Relaxed structures from a DFT study of the gas-phase insertion NiCl2 + SiH2 → Ni(SiH2Cl)Cl

They can include metastable forms and fragments. Learned potentials proposed many of the starting structures.

A free molecule (2 Cl, 2 H, 1 Ni and 1 Si atoms, singlet), relaxed in ωB97X-D3(BJ):
6
pbc="F F F"
Ni 0.833 1.172 0.022
Cl 1.925 0.823 -1.686
Si -0.413 -0.493 0.069
H -1.673 -0.601 -0.696
H -0.008 -1.809 0.609
Cl -0.665 0.907 1.683

A free molecule (2 Cl, 2 H, 1 Ni and 1 Si atoms, triplet), relaxed in ωB97X-D3(BJ):
6
pbc="F F F"
Ni 0.67 -0.99 0.638
Cl 1.01 -2.529 2.054
Si -0.652 0.635 -0.269
H -1.639 0.442 -1.361
H -0.688 2.059 0.15
Cl 1.3 0.382 -1.213

The products' complex (2 Cl, 2 H, 1 Ni and 1 Si atoms, triplet), relaxed in ωB97X-D3(BJ):
6
pbc="F F F"
Ni -0.341 -0.603 -0.038
Cl -0.052 0.951 1.718
Cl -1.365 -2.432 -0.171
Si 0.909 1.404 -0.241
H 1.323 -0.187 -0.316
H -0.474 0.868 -0.952
